Relaxed structures from a DFT study of these cases:
- the reaction O-H* + RuCp2 → O-Ru(C5H5)* + CpH (RuCp2 = bis(cyclopentadienyl)ruthenium) at a full inhibitor layer of bis(dimethylamino)dimethylsilane (bound by SiMe2(NMe2)2 + H* → SiC4H12N* + C2H7N; 2.1 per nm²), less one molecule per cell, on amorphous SiO2 with 4.1 OH per nm²
- bis(cyclopentadienyl)ruthenium adsorbed on a full inhibitor layer of bis(dimethylamino)dimethylsilane (bound by SiMe2(NMe2)2 + H* → SiC4H12N* + C2H7N; 2.1 per nm²), less one molecule per cell, on amorphous SiO2 with 4.1 OH per nm²
- the reaction O-[C4H12NSi]* + RuCp2 → O-Ru(C5H5)* + [C4H12NSi]C5H5 (RuCp2 = bis(cyclopentadienyl)ruthenium) at a full inhibitor layer of bis(dimethylamino)dimethylsilane (bound by SiMe2(NMe2)2 + H* → SiC4H12N* + C2H7N; 2.1 per nm²) on amorphous SiO2 with 4.1 OH per nm²
- the reaction O-[C4H12NSi]* + RuCp2 → O-Ru(C5H5)* + [C4H12NSi]C5H5 (RuCp2 = bis(cyclopentadienyl)ruthenium) at a full inhibitor layer of bis(dimethylamino)dimethylsilane (bound by SiMe2(NMe2)2 + H* → SiC4H12N* + C2H7N; 2.1 per nm²), less one molecule per cell, on amorphous SiO2 with 4.1 OH per nm²
- the reaction O-H* + RuCp2 → O-Ru(C5H5)* + CpH (RuCp2 = bis(cyclopentadienyl)ruthenium) at a full inhibitor layer of bis(dimethylamino)dimethylsilane (bound by SiMe2(NMe2)2 + H* → SiC4H12N* + C2H7N; 2.1 per nm²) on amorphous SiO2 with 4.1 OH per nm²
- bis(cyclopentadienyl)ruthenium adsorbed on a full inhibitor layer of bis(dimethylamino)dimethylsilane (bound by SiMe2(NMe2)2 + H* → SiC4H12N* + C2H7N; 2.1 per nm²) on amorphous SiO2 with 4.1 OH per nm²

They can include metastable forms and reference structures, such as a clean host or a free molecule. Learned potentials proposed many of the starting structures, and made any amorphous part.

A slab (C12H45N3O60Si32), relaxed in r2SCAN+rVV10 with the first 34 atoms held:
152
Lattice="12.0481 0 0 -0.1842 12.0409 0 0 0 27.5" pbc="T T F"
H 6.495 8.504 6
H 1.397 2.37 6.221
H 5.891 4.253 6.189
H 11.44 11.547 6.235
O 0.269 11.591 6.618
O 0.771 2.226 6.933
O 8.161 3.645 7.092
H 10.633 4.226 7.212
Si 6.606 3.958 7.436
Si 6.571 8.685 7.449
Si 0.771 0.764 7.654
O 7.192 10.182 7.743
H 2.94 4.14 7.884
Si 9.444 3.98 8.027
O 5.941 2.668 8.148
O 7.549 7.546 8.092
O 5.076 8.57 8.086
O 2.237 0.405 8.21
O 6.488 5.182 8.481
O 9.145 0.083 8.704
O 11.695 0.874 8.784
O 9.067 5.368 8.81
O 3.884 10.753 8.875
O 9.703 2.679 8.951
Si 7.654 6.183 8.968
Si 7.948 10.878 9
Si 3.326 0.06 9.347
Si 10.2 1.178 9.301
Si 4.285 9.267 9.312
O 8.806 9.659 9.647
O 2.968 8.441 9.835
O 6.863 11.426 10.101
O 5.329 9.28 10.562
O 2.308 11.819 10.685
Si 3.008 4.306 9.334
O 2.977 5.898 9.498
O 4.473 1.169 9.665
Si 5.364 2.523 9.667
O 4.382 3.756 9.986
O 1.8 3.597 10.151
O 7.317 6.467 10.519
Si 2.827 7.035 10.608
O 6.555 2.656 10.783
O 10.357 1.091 10.9
Si 9.198 9.492 11.217
O 1.4 6.802 11.358
O 10.676 10.044 11.47
O 11.757 3.264 11.58
O 4.123 7.045 11.6
Si 1.328 3.321 11.678
O 9.017 7.981 11.737
Si 7.105 11.502 11.704
Si 10.497 2.326 11.936
O 9.084 3.173 11.853
Si 4.972 8.408 11.92
O 7.984 0.873 11.982
Si 7.617 2.435 11.989
Si 7.673 7.095 11.958
Si 2.024 0.308 12.135
O 8.168 10.365 12.11
O 2.012 1.939 12.207
O 0.324 11.869 12.33
O 6.411 7.97 12.514
O 1.733 4.575 12.655
O 5.873 11.379 12.741
Si 1.187 6.106 12.826
Si 11.463 10.62 12.758
O 4.001 9.28 12.866
O 7.981 5.957 13.039
O 0.364 9.383 13.189
O 2.769 11.639 13.254
O 10.769 1.793 13.424
O 7.096 2.756 13.486
O 11.756 6.043 13.513
H 9.364 3.901 13.752
H 4.955 5.34 13.763
O 1.954 7.183 13.79
O 10.424 11.204 13.879
Si 3.385 10.31 13.957
Si 1.161 8.525 14.31
H 7.969 10.337 14.406
Si 5.96 11.33 14.399
Si 10.303 0.665 14.493
O 9.267 4.306 14.622
Si 8.524 5.76 14.556
O 8.725 0.929 14.7
H 2.306 2.706 14.683
Si 7.399 1.862 14.843
H 4.996 3.886 14.753
C 4.759 4.95 14.767
O 9.673 6.868 14.906
O 2.29 9.53 14.875
O 7.142 10.354 14.897
O 4.568 10.74 14.945
O 6.197 0.794 14.973
H 3.688 5.056 14.957
Si 11.267 6.588 15
H 5.484 8.084 14.965
H 0.612 2.892 15.176
O 0.014 7.991 15.312
C 1.615 2.64 15.529
O 7.355 5.809 15.636
H 3.714 1.106 15.784
O 11.044 0.851 15.882
Si 5.727 5.906 16.031
C 5.319 7.711 15.976
N 1.647 1.298 16.09
O 7.364 2.766 16.168
H 7.941 3.537 16.163
O 11.633 5.585 16.204
H 4.274 7.896 16.239
H 1.918 3.409 16.255
C 2.973 0.95 16.574
H 5.948 8.322 16.625
H 0.832 10.386 16.555
Si 0.267 0.688 16.919
H 2.833 11.941 16.864
H 4.812 3.378 16.971
H 9.264 5.024 17.176
C 0.339 10.946 17.347
H 3.284 1.56 17.438
H 11.419 10.479 17.542
N 5.424 5.288 17.595
H 2.284 5.641 17.586
Si 11.88 5.788 17.838
C 5.036 3.922 17.885
H 10.677 7.963 17.91
H 0.369 8.224 17.936
H 11.529 2.646 18.215
C 9.343 4.812 18.241
H 1.648 4.171 18.332
C 1.551 5.257 18.302
C 11.622 7.573 18.297
H 0.938 10.838 18.255
C 11.832 1.622 18.445
H 5.832 3.373 18.406
H 8.865 3.843 18.431
H 4.142 3.909 18.523
N 10.737 4.778 18.634
H 5.978 7.07 18.565
H 8.766 5.581 18.778
C 5.668 6.052 18.801
H 10.993 1.129 18.945
H 0.614 1.66 19.157
H 1.828 5.649 19.284
H 6.452 5.594 19.419
H 4.759 6.109 19.416
H 11.588 7.655 19.388
C 10.901 4.494 20.046
H 10.435 3.534 20.295
H 11.958 4.421 20.305
H 10.442 5.263 20.687

A slab (C22H55N3O60RuSi32), relaxed in r2SCAN+rVV10 with the first 34 atoms held:
173
Lattice="12.0481 0 0 -0.1842 12.0409 0 0 0 30" pbc="T T F"
H 6.495 8.504 6
H 1.397 2.37 6.221
H 5.891 4.253 6.189
H 11.44 11.547 6.235
O 0.269 11.591 6.618
O 0.771 2.226 6.933
O 8.161 3.645 7.092
H 10.633 4.226 7.212
Si 6.606 3.958 7.436
Si 6.571 8.685 7.449
Si 0.771 0.764 7.654
O 7.192 10.182 7.744
H 2.94 4.14 7.884
Si 9.444 3.98 8.027
O 5.941 2.668 8.148
O 7.549 7.546 8.092
O 5.076 8.57 8.086
O 2.237 0.405 8.21
O 6.488 5.182 8.481
O 9.145 0.083 8.704
O 11.695 0.874 8.784
O 9.067 5.368 8.81
O 3.884 10.753 8.875
O 9.703 2.679 8.951
Si 7.654 6.183 8.968
Si 7.948 10.878 9.001
Si 3.326 0.06 9.346
Si 10.2 1.178 9.301
Si 4.285 9.267 9.312
O 8.806 9.659 9.647
O 2.968 8.441 9.835
O 6.863 11.426 10.101
O 5.329 9.28 10.562
O 2.308 11.819 10.685
Si 3.006 4.317 9.327
O 3.002 5.906 9.513
O 4.472 1.166 9.666
Si 5.356 2.524 9.661
O 4.364 3.746 9.987
O 1.773 3.623 10.117
O 7.303 6.477 10.513
Si 2.835 7.044 10.618
O 6.539 2.682 10.775
O 10.329 1.079 10.9
Si 9.232 9.483 11.201
O 1.393 6.818 11.343
O 10.725 10.003 11.437
O 11.733 3.276 11.537
Si 1.302 3.339 11.639
O 4.114 7.073 11.632
O 9.025 7.974 11.723
Si 7.116 11.457 11.742
O 9.067 3.173 11.806
Si 10.479 2.335 11.905
Si 7.667 7.114 11.947
Si 4.969 8.441 11.937
O 7.895 0.879 12.017
Si 7.596 2.45 11.977
Si 1.988 0.33 12.106
O 8.262 10.396 12.09
O 1.99 1.96 12.162
O 0.285 11.899 12.269
O 6.413 7.993 12.516
O 1.714 4.585 12.623
Si 11.462 10.633 12.728
Si 1.173 6.116 12.803
O 3.978 9.323 12.86
O 6 11.177 12.882
O 7.972 5.96 13.016
O 0.378 9.416 13.188
O 2.685 11.665 13.257
O 10.75 1.82 13.394
O 7.134 2.843 13.478
O 11.741 6.046 13.487
H 9.323 3.859 13.675
O 1.939 7.183 13.781
H 5.043 4.706 13.878
Si 3.348 10.352 13.945
O 10.444 11.233 13.853
Si 1.156 8.534 14.297
H 2.055 2.774 14.441
Si 10.296 0.684 14.457
O 9.312 4.283 14.543
Si 8.531 5.715 14.512
H 4.808 7.56 14.615
Si 5.976 11.299 14.563
O 8.731 0.97 14.715
O 6.148 0.871 14.839
Si 7.389 1.886 14.802
C 4.761 4.58 14.927
O 9.664 6.819 14.919
O 2.282 9.529 14.877
H 0.382 3.003 14.989
H 3.697 4.815 15.01
Si 11.265 6.576 14.978
O 4.457 10.859 14.957
H 4.896 3.529 15.182
C 1.416 2.893 15.319
O -0.002 7.987 15.288
H 8.931 9.682 15.369
O 6.991 10.492 15.45
H 3.564 1.377 15.64
O 7.341 5.714 15.584
C 5.096 7.493 15.666
O 11.1 0.9 15.816
H 1.713 3.83 15.809
H 5.806 8.299 15.865
Si 5.71 5.772 15.982
H 7.769 3.61 16.144
N 1.569 1.743 16.185
O 7.331 2.753 16.164
O 11.674 5.587 16.182
H 4.187 7.677 16.247
H 10.307 9.105 16.321
C 9.286 9.505 16.38
C 2.946 1.492 16.54
H 1.169 10.728 16.53
H 5.304 0.44 16.819
H 7.963 7.679 16.823
Si 0.276 0.9 16.916
H 9.675 4.267 16.892
H 9.581 11.699 17.019
H 3.03 0.573 17.12
H 3.375 2.31 17.137
C 8.358 8.62 17.176
H 4.138 9.999 17.264
C 9.202 10.723 17.266
C 0.64 11.218 17.348
H 5.3 3.343 17.462
Ru 7.05 10.442 17.642
H 11.824 10.605 17.612
H 2.364 5.312 17.75
N 5.523 5.42 17.651
C 5.345 11.854 17.663
Si -0.084 5.736 17.807
H 0.953 8.003 17.836
C 9.45 4.461 17.94
C 4.834 10.526 17.896
H 1.473 3.795 17.981
H 8.564 5.114 17.999
H 11.257 8.101 18.095
C 5.408 4.1 18.234
C 1.499 4.854 18.242
H 5.834 7.423 18.181
H 1.303 11.224 18.217
H 11.328 2.715 18.307
C 0.104 7.518 18.323
H 9.182 3.5 18.4
C 11.614 1.673 18.456
C 8.403 8.989 18.531
N 10.602 5.04 18.591
C 5.721 6.444 18.65
C 8.96 10.312 18.595
C 6.412 0.166 18.703
H 6.948 1.099 18.788
H 10.732 1.122 18.8
H 6.302 3.842 18.824
H 4.539 4.047 18.904
C 5.424 10.06 19.092
H 0.307 1.648 19.261
H 1.667 4.925 19.321
H 6.622 6.253 19.256
H 4.867 6.49 19.342
H 0.267 7.576 19.404
H 8.047 8.41 19.371
H 9.127 10.889 19.492
H 5.254 9.101 19.556
C 6.3 11.081 19.584
C 10.458 5.127 20.025
H 9.603 5.759 20.313
H 10.299 4.133 20.467
H 11.353 5.552 20.485
H 6.892 11.016 20.485

A slab (C17H49N3O60RuSi32), relaxed in r2SCAN+rVV10 with the first 34 atoms held:
162
Lattice="12.0481 0 0 -0.1842 12.0409 0 0 0 30" pbc="T T F"
H 6.495 8.504 6
H 1.397 2.37 6.221
H 5.891 4.253 6.189
H 11.44 11.547 6.235
O 0.269 11.591 6.618
O 0.771 2.226 6.933
O 8.161 3.645 7.092
H 10.633 4.226 7.212
Si 6.606 3.958 7.436
Si 6.571 8.685 7.449
Si 0.771 0.764 7.654
O 7.192 10.182 7.744
H 2.94 4.14 7.884
Si 9.444 3.98 8.027
O 5.941 2.668 8.148
O 7.549 7.546 8.092
O 5.076 8.57 8.086
O 2.237 0.405 8.21
O 6.488 5.182 8.481
O 9.145 0.083 8.704
O 11.695 0.874 8.784
O 9.067 5.368 8.81
O 3.884 10.753 8.875
O 9.703 2.679 8.951
Si 7.654 6.183 8.968
Si 7.948 10.878 9.001
Si 3.326 0.06 9.346
Si 10.2 1.178 9.301
Si 4.285 9.267 9.312
O 8.806 9.659 9.647
O 2.968 8.441 9.835
O 6.863 11.426 10.101
O 5.329 9.28 10.562
O 2.308 11.819 10.685
Si 3.012 4.3 9.333
O 2.992 5.894 9.488
O 4.472 1.167 9.664
Si 5.366 2.518 9.663
O 4.383 3.749 9.99
O 1.801 3.595 10.151
O 7.307 6.464 10.518
Si 2.838 7.03 10.595
O 6.564 2.651 10.766
O 10.345 1.076 10.901
Si 9.194 9.487 11.221
O 1.404 6.795 11.332
O 10.674 10.028 11.494
O 11.757 3.245 11.58
O 4.128 7.044 11.594
Si 1.328 3.311 11.676
O 9.014 7.967 11.729
Si 7.095 11.481 11.717
Si 10.502 2.301 11.942
O 9.087 3.153 11.851
Si 4.968 8.414 11.92
O 7.948 0.867 12.026
Si 7.607 2.432 11.987
Si 7.662 7.101 11.954
Si 2.009 0.299 12.133
O 8.168 10.358 12.095
O 2.009 1.933 12.214
O 0.309 11.861 12.318
O 6.403 7.973 12.52
O 1.736 4.571 12.647
O 5.859 11.327 12.743
Si 1.192 6.105 12.796
Si 11.439 10.629 12.783
O 3.989 9.264 12.873
O 7.931 5.959 13.048
O 0.336 9.396 13.246
O 2.742 11.62 13.253
O 10.775 1.776 13.43
O 7.073 2.821 13.465
O 11.752 6.05 13.46
H 9.369 3.889 13.555
O 1.95 7.182 13.767
H 4.93 5.837 13.878
O 10.421 11.23 13.909
Si 3.381 10.307 13.956
Si 1.163 8.516 14.32
O 9.393 4.274 14.443
Si 5.976 11.326 14.409
Si 10.264 0.68 14.515
Si 8.594 5.685 14.496
O 8.712 1.048 14.751
Si 7.341 1.917 14.823
H 2.229 2.872 14.799
H 4.847 4.318 14.758
O 6.156 0.831 14.906
C 4.746 5.402 14.863
Si 11.266 6.561 14.95
O 9.672 6.852 14.864
O 2.307 9.502 14.886
O 7.17 10.434 14.928
O 4.546 10.761 14.946
H 3.714 5.629 15.138
H 6.393 8.246 15.086
H 0.499 2.849 15.179
O 0.037 7.932 15.331
C 1.495 2.653 15.581
H 3.711 1.227 15.737
O 7.486 5.571 15.66
O 11.003 0.865 15.925
N 1.626 1.265 16.008
O 7.227 2.818 16.15
H 7.513 3.742 16.097
O 11.584 5.517 16.136
Si 5.949 6.063 16.102
C 6.118 7.921 16.091
H 1.668 3.363 16.407
H 5.215 8.446 16.408
H 11.705 10.223 16.392
C 2.968 1.008 16.509
Si 0.289 0.567 16.847
H 9.861 3.726 16.774
H 6.964 8.112 16.81
H 2.905 12.001 16.787
Ru 7.345 10.071 16.887
H 1.332 10.427 16.885
H 4.337 3.918 17.022
C 0.315 10.77 17.071
H 8.847 0.535 17.287
H 3.212 1.628 17.389
N 5.576 5.491 17.664
H 11.043 8.233 17.678
H 6.192 0.341 17.787
Si 11.576 5.799 17.771
H 1.749 6.827 17.802
H 9.566 7.267 17.757
C 8.166 11.771 17.807
C 9.707 3.782 17.851
C 4.855 4.256 17.919
H 8.759 4.307 18.049
H 1.858 5.093 18.136
C 10.591 7.348 18.131
H 0.053 10.482 18.092
C 6.765 11.67 18.087
H 9.592 2.758 18.223
H 5.529 3.45 18.237
H 9.83 10.321 18.231
C 1.283 5.998 18.343
C 8.787 10.582 18.33
H 11.971 2.43 18.445
C 0.015 1.343 18.512
N 10.842 4.422 18.493
H 6.769 6.924 18.635
H 4.109 4.41 18.707
C 6.54 10.436 18.8
C 6.216 6.01 18.855
H 11.167 0.948 19
C 7.796 9.786 18.978
H 5.58 10.064 19.128
H 0.867 1.11 19.16
H 10.541 7.513 19.212
H 6.921 5.286 19.287
H 1.363 6.217 19.409
H 7.965 8.837 19.463
H 5.47 6.245 19.625
C 10.742 4.389 19.94
H 10.738 3.353 20.298
H 9.822 4.871 20.308
H 11.595 4.893 20.4

A slab (C12H45N3O60Si32), relaxed in r2SCAN+rVV10 with the first 34 atoms held:
152
Lattice="12.0481 0 0 -0.1842 12.0409 0 0 0 27.5" pbc="T T F"
H 6.495 8.504 6
H 1.397 2.37 6.221
H 5.891 4.253 6.189
H 11.44 11.547 6.235
O 0.269 11.591 6.618
O 0.771 2.226 6.933
O 8.161 3.645 7.092
H 10.633 4.226 7.212
Si 6.606 3.958 7.436
Si 6.571 8.685 7.449
Si 0.771 0.764 7.654
O 7.192 10.182 7.743
H 2.94 4.14 7.884
Si 9.444 3.98 8.027
O 5.941 2.668 8.148
O 7.549 7.546 8.092
O 5.076 8.57 8.086
O 2.237 0.405 8.21
O 6.488 5.182 8.481
O 9.145 0.083 8.704
O 11.695 0.874 8.784
O 9.067 5.368 8.81
O 3.884 10.753 8.875
O 9.703 2.679 8.951
Si 7.654 6.183 8.968
Si 7.948 10.878 9
Si 3.326 0.06 9.347
Si 10.2 1.178 9.301
Si 4.285 9.267 9.312
O 8.806 9.659 9.647
O 2.968 8.441 9.835
O 6.863 11.426 10.101
O 5.329 9.28 10.562
O 2.308 11.819 10.685
Si 3.014 4.3 9.333
O 2.99 5.894 9.482
O 4.473 1.167 9.663
Si 5.366 2.519 9.665
O 4.388 3.753 9.989
O 1.809 3.589 10.153
O 7.31 6.47 10.516
Si 2.837 7.028 10.594
O 6.562 2.643 10.772
O 10.35 1.082 10.901
Si 9.193 9.488 11.222
O 1.405 6.791 11.33
O 10.664 10.046 11.505
O 11.762 3.248 11.574
O 4.132 7.036 11.586
Si 1.333 3.309 11.679
O 9.01 7.975 11.738
Si 7.095 11.496 11.704
O 9.084 3.16 11.849
Si 10.501 2.314 11.939
Si 4.968 8.405 11.918
O 7.971 0.866 12.011
Si 7.611 2.43 11.99
Si 7.661 7.097 11.957
Si 2.023 0.294 12.143
O 8.157 10.359 12.11
O 2.013 1.928 12.217
O 0.322 11.856 12.343
O 6.407 7.98 12.515
O 1.737 4.569 12.648
O 5.853 11.36 12.725
Si 1.189 6.102 12.797
Si 11.44 10.632 12.798
O 3.989 9.259 12.867
O 7.934 5.953 13.04
O 0.317 9.388 13.262
O 2.769 11.614 13.254
O 10.772 1.793 13.428
O 11.744 6.047 13.447
O 7.072 2.783 13.472
H 9.341 3.912 13.588
H 4.888 5.513 13.8
O 1.948 7.18 13.764
O 10.402 11.239 13.911
Si 3.383 10.289 13.964
Si 1.156 8.504 14.332
H 7.978 10.356 14.362
Si 5.958 11.331 14.383
Si 10.283 0.705 14.527
O 9.319 4.273 14.485
Si 8.546 5.704 14.522
O 8.713 1.004 14.744
H 4.935 3.996 14.695
Si 7.361 1.904 14.844
H 2.342 2.749 14.821
C 4.728 5.064 14.785
O 6.185 0.8 14.937
Si 11.256 6.538 14.946
O 9.664 6.843 14.864
O 2.297 9.503 14.888
O 7.168 10.388 14.88
O 4.579 10.717 14.94
H 3.67 5.188 15.032
H 5.845 8.161 15.102
H 0.603 2.787 15.162
O 0.031 7.908 15.33
C 1.582 2.551 15.584
O 7.411 5.652 15.651
H 3.743 1.072 15.802
O 11.024 0.904 15.921
N 1.653 1.155 15.999
H 7.528 3.734 16.124
O 11.592 5.477 16.106
Si 5.792 5.9 16.055
C 5.552 7.733 16.062
H 11.854 10.216 16.141
O 7.251 2.809 16.158
H 4.502 7.983 16.237
H 1.762 3.248 16.419
C 2.969 0.849 16.541
Si 0.288 0.522 16.849
H 9.896 3.691 16.764
H 6.148 8.244 16.82
H 2.867 11.831 16.792
H 4.365 3.592 16.943
C 0.163 10.719 17.038
H 1.15 10.325 17.28
H 3.2 1.435 17.446
N 5.513 5.223 17.596
Si 11.624 5.743 17.749
H 1.794 6.781 17.717
H 11.036 8.168 17.702
C 9.766 3.728 17.844
C 4.836 3.967 17.85
H 9.589 7.16 17.791
H 11.533 10.439 17.85
H 8.828 4.261 18.074
H 1.924 5.055 18.069
C 10.618 7.264 18.145
H 9.648 2.698 18.196
H 5.53 3.195 18.205
C 1.343 5.956 18.275
C 0.079 1.289 18.522
H 0.054 2.381 18.47
N 10.923 4.346 18.468
H 4.056 4.1 18.611
H 6.653 6.705 18.559
C 6.119 5.781 18.788
H 11.208 0.947 19.005
H 0.914 0.991 19.163
H 6.839 5.082 19.238
H 10.581 7.408 19.229
H 1.444 6.191 19.337
H 5.36 6.009 19.548
C 10.843 4.316 19.918
H 10.82 3.281 20.275
H 9.94 4.82 20.299
H 11.714 4.799 20.365

A slab (C22H55N3O60RuSi32), relaxed in r2SCAN+rVV10 with the first 34 atoms held:
173
Lattice="12.0481 0 0 -0.1842 12.0409 0 0 0 30" pbc="T T F"
H 6.495 8.504 6
H 1.397 2.37 6.221
H 5.891 4.253 6.189
H 11.44 11.547 6.235
O 0.269 11.591 6.618
O 0.771 2.226 6.933
O 8.161 3.645 7.092
H 10.633 4.226 7.212
Si 6.606 3.958 7.436
Si 6.571 8.685 7.449
Si 0.771 0.764 7.654
O 7.192 10.182 7.744
H 2.94 4.14 7.884
Si 9.444 3.98 8.027
O 5.941 2.668 8.148
O 7.549 7.546 8.092
O 5.076 8.57 8.086
O 2.237 0.405 8.21
O 6.488 5.182 8.481
O 9.145 0.083 8.704
O 11.695 0.874 8.784
O 9.067 5.368 8.81
O 3.884 10.753 8.875
O 9.703 2.679 8.951
Si 7.654 6.183 8.968
Si 7.948 10.878 9.001
Si 3.326 0.06 9.346
Si 10.2 1.178 9.301
Si 4.285 9.267 9.312
O 8.806 9.659 9.647
O 2.968 8.441 9.835
O 6.863 11.426 10.101
O 5.329 9.28 10.562
O 2.308 11.819 10.685
Si 3.004 4.298 9.34
O 2.976 5.891 9.513
O 4.48 1.163 9.665
Si 5.374 2.518 9.674
O 4.379 3.744 9.992
O 1.784 3.598 10.151
O 7.329 6.453 10.528
Si 2.819 7.038 10.611
O 6.572 2.649 10.792
O 10.351 1.074 10.902
Si 9.176 9.49 11.222
O 1.389 6.824 11.36
O 10.653 10.04 11.46
O 11.765 3.206 11.642
O 4.11 7.053 11.611
Si 1.33 3.317 11.685
Si 7.076 11.526 11.693
O 9.003 7.983 11.758
O 9.117 3.136 11.911
Si 4.969 8.409 11.922
O 7.993 0.865 12.007
Si 10.517 2.246 12.012
Si 7.632 2.431 12.013
Si 7.67 7.081 11.973
Si 1.997 0.312 12.117
O 8.103 10.345 12.102
O 2.047 1.941 12.193
O 0.287 11.9 12.287
O 6.403 7.957 12.519
O 1.732 4.595 12.634
Si 11.446 10.637 12.738
O 5.783 11.476 12.662
Si 1.179 6.12 12.825
O 4.028 9.291 12.887
O 7.974 5.963 13.082
O 0.411 9.427 13.131
O 2.705 11.616 13.245
O 10.786 1.705 13.495
O 7.093 2.763 13.503
O 11.751 6.066 13.524
H 9.44 3.891 13.69
O 1.934 7.199 13.798
O 10.391 11.162 13.848
H 7.69 10.148 13.915
H 4.868 5.811 14.017
Si 3.361 10.317 13.954
H 0.994 2.484 14.35
Si 1.153 8.566 14.281
Si 5.899 11.387 14.315
Si 10.33 0.587 14.627
H 3.348 1.598 14.609
O 9.38 4.291 14.568
Si 8.589 5.712 14.563
O 7.081 10.345 14.641
O 8.74 0.953 14.748
H 5.071 4.234 14.756
Si 7.426 1.877 14.866
O 9.684 6.862 14.94
O 2.298 9.521 14.882
O 4.522 10.825 14.932
O 6.226 0.794 14.99
C 4.789 5.267 14.964
Si 11.287 6.645 15.005
H 5.853 8.253 15.117
H 1.654 3.889 15.202
C 1.169 2.912 15.341
H 3.74 5.286 15.265
O -0.035 8.09 15.269
C 3.334 1.89 15.664
H 3.904 2.822 15.748
O 7.464 5.652 15.703
H 9.09 10.163 15.675
H 0.197 3.082 15.794
O 11.066 0.561 16.016
H 7.586 3.739 16.086
H 3.872 1.121 16.218
N 1.983 2.05 16.157
O 7.352 2.805 16.177
O 11.733 5.722 16.242
Si 5.911 6.073 16.202
C 5.781 7.914 16.151
H 4.821 8.257 16.545
H 0.583 11.047 16.519
H 6.578 8.427 16.692
C 8.992 10.264 16.74
H 10.558 3.038 16.933
H 2.287 11.034 17.021
H 7.038 11.296 16.992
H 5.025 3.586 17.303
C 1.278 11.355 17.297
H 2.659 5.573 17.435
H 10.919 9.37 17.427
C 7.924 10.866 17.426
Si 1.472 1.167 17.532
H 1.939 3.961 17.512
H 9.514 5.77 17.513
H 1.091 8.23 17.631
C 9.99 9.849 17.682
C 10.666 2.415 17.81
N 5.648 5.532 17.803
Si 0.273 5.839 17.788
C 1.897 4.965 17.936
Ru 9.852 11.971 17.912
C 5.338 4.165 18.169
H 1.018 10.841 18.225
C 11.972 1.918 18.361
C 0.588 7.588 18.356
H 8.585 2.403 18.503
H 3.745 1.062 18.575
C 9.604 2.063 18.625
H 6.204 3.653 18.612
C 9.714 5.585 18.568
H 6.236 7.356 18.676
H 11.719 8.083 18.677
N 11.08 5.133 18.767
C 8.254 10.859 18.818
C 2.758 1.407 18.898
H 0.359 2.766 18.92
H 4.526 4.145 18.905
H 9.009 4.818 18.91
H 2.203 4.909 18.985
C 5.984 6.336 18.962
C 9.518 10.194 18.986
H 9.491 6.511 19.124
H 2.858 2.452 19.197
H 1.236 7.52 19.236
C 11.446 0.865 19.305
H 6.838 5.917 19.513
C 10.088 1.137 19.624
H 7.633 11.25 19.611
H 5.135 6.379 19.658
H 2.497 0.826 19.787
H 0.042 0.274 19.943
H 10.023 9.998 19.922
C 11.341 4.828 20.158
H 0.334 4.538 20.307
H 9.536 0.812 20.495
H 10.711 3.992 20.488
H 11.131 5.683 20.821
